Relaxed structures: MgS0.1875Se0.8125/InAs0.625P0.375 on InAs0.625P0.375(110)

Each layer is strained to the substrate's lattice, and an alloy is one quasirandom cell.

Bulk MgS0.1875Se0.8125, strained in its (110) plane (16 Mg, 3 S and 13 Se atoms), relaxed in r2SCAN+rVV10:
32
Lattice="8.5008 0 0 0 12.022 0 0 0 8.1649" pbc="T T T"
S 2.091 4.516 1.041
Se 6.393 4.537 1.044
Mg 4.169 5.904 1.046
Se 2.104 10.544 1.042
Se 6.397 10.544 1.047
Mg 4.25 11.996 1.023
Mg 0.001 0.033 1.078
Mg 0.059 5.984 1.079
S 0.014 1.537 3.049
Se 4.24 1.553 3.05
Mg 2.06 2.988 3.004
S 0.016 7.509 3.046
Se 4.246 7.523 3.049
Mg 6.445 2.932 3.057
Mg 2.064 8.94 3.06
Mg 6.451 8.927 3.053
Mg 0.003 0.044 5.035
Mg 0.002 6.043 5.044
Se 2.105 4.529 5.081
Se 6.4 4.533 5.077
Mg 4.251 5.982 5.101
Se 2.105 10.545 5.078
Se 6.398 10.533 5.085
Mg 4.25 12.006 5.09
Se 0.017 1.536 7.147
Se 4.247 1.55 7.147
Mg 6.4 3.008 7.145
Mg 2.107 9.012 7.143
Mg 2.116 3.049 7.2
Se 0.003 7.514 7.159
Se 4.231 7.511 7.174
Mg 6.375 8.992 7.165

A superlattice of the two layers (20 As, 32 In, 32 Mg, 12 P, 6 S and 26 Se atoms), relaxed in r2SCAN:
128
Lattice="8.5008 0 0 0 12.022 0 0 0 33.3237" pbc="T T T"
Se 6.384 4.519 1.045
Mg 4.175 5.93 0.958
Se 2.106 10.482 1.047
S 2.114 4.493 1.063
Mg 0.072 5.943 1.118
Se 6.394 10.48 1.063
Mg 4.252 11.933 1.083
Mg 8.498 12.007 1.12
Mg 2.064 2.923 2.996
Mg 6.44 2.867 3.036
Se 4.24 7.459 3.034
S 0.013 1.488 3.081
Se 4.239 1.498 3.089
S 0.012 7.448 3.088
Mg 6.443 8.837 3.053
Mg 2.06 8.859 3.056
Mg 0.006 12.007 5.05
Se 2.104 4.468 5.066
Se 6.398 4.469 5.056
Mg 4.249 5.911 5.074
Mg 0.003 5.974 5.06
Se 2.104 10.482 5.059
Se 6.4 10.474 5.062
Mg 4.247 11.935 5.103
Se 0.012 1.486 7.145
Se 4.238 1.483 7.149
Mg 6.381 2.944 7.126
Se 4.242 7.448 7.143
Mg 2.12 8.945 7.12
Mg 6.381 8.932 7.133
Mg 2.118 2.995 7.179
Se 0.009 7.458 7.155
S 2.104 4.464 9.171
Se 6.396 4.477 9.183
Mg 0.066 5.918 9.223
Mg 4.183 5.855 9.184
Se 2.104 10.477 9.181
Se 6.397 10.473 9.19
Mg 4.251 11.925 9.182
Mg -0.001 11.99 9.223
Mg 2.059 2.923 11.114
S 0.013 1.479 11.184
Se 4.237 1.491 11.196
Mg 6.441 2.868 11.189
S 0.012 7.44 11.182
Se 4.24 7.45 11.207
Mg 6.444 8.846 11.191
Mg 2.059 8.865 11.189
Mg 0.001 11.991 13.15
Se 2.1 4.467 13.174
Se 6.4 4.464 13.208
Mg 8.498 5.972 13.169
Se 2.099 10.478 13.19
Se 6.403 10.473 13.197
Mg 4.251 11.904 13.201
Mg 4.253 5.899 13.255
Se 4.259 1.468 15.24
Se 8.486 7.517 15.235
Se 8.493 1.469 15.254
Mg 2.125 2.951 15.257
Mg 6.377 2.962 15.29
Se 4.266 7.516 15.285
Mg 2.121 8.97 15.272
Mg 6.381 9.03 15.336
As 2.145 4.531 17.307
As 6.358 4.527 17.349
As 2.133 10.505 17.343
P 6.366 10.523 17.366
In 0 6.003 17.474
In 4.288 11.979 17.47
In 8.462 11.958 17.488
In 4.251 6.054 17.559
As 4.265 1.568 19.529
As 8.485 1.565 19.541
In 2.127 3.093 19.496
As 8.488 7.626 19.524
In 6.334 9.147 19.519
In 6.372 3.139 19.569
P 4.265 7.627 19.569
In 2.169 9.106 19.56
In 4.251 0.006 21.643
As 2.143 4.61 21.645
In 8.454 6.069 21.643
P 6.357 4.613 21.659
In 4.296 6.143 21.67
P 2.138 10.572 21.656
P 6.363 10.571 21.656
In 0 12.006 21.651
In 6.37 3.119 23.734
In 2.169 9.083 23.734
As 4.265 1.556 23.761
As 8.485 1.555 23.765
In 2.129 3.075 23.778
P 4.266 7.616 23.774
As 8.489 7.615 23.764
In 6.335 9.127 23.778
In 8.45 0.033 25.911
In 4.297 0.05 25.908
As 2.145 4.604 25.919
As 6.358 4.605 25.91
In 0 6.112 25.915
In 4.253 6.184 25.908
As 2.134 10.575 25.905
P 6.362 10.571 25.902
In 2.129 3.056 28.049
P 4.267 7.622 28.036
In 6.334 9.14 28.031
As 4.268 1.542 28.063
As 8.481 1.54 28.066
In 6.37 3.114 28.081
As 8.485 7.619 28.062
In 2.168 9.09 28.078
P 6.355 4.619 30.149
In 4.294 6.156 30.145
In 0 0.001 30.21
In 4.25 0.031 30.215
As 2.142 4.622 30.164
In 8.453 6.08 30.192
P 2.139 10.583 30.161
P 6.361 10.577 30.164
In 6.373 3.02 32.13
In 2.156 8.969 32.124
In 6.345 8.968 32.146
In 2.125 3.007 32.22
P 4.249 7.523 32.298
As 4.258 1.509 32.378
As 8.491 1.51 32.361
As 0.002 7.508 32.381
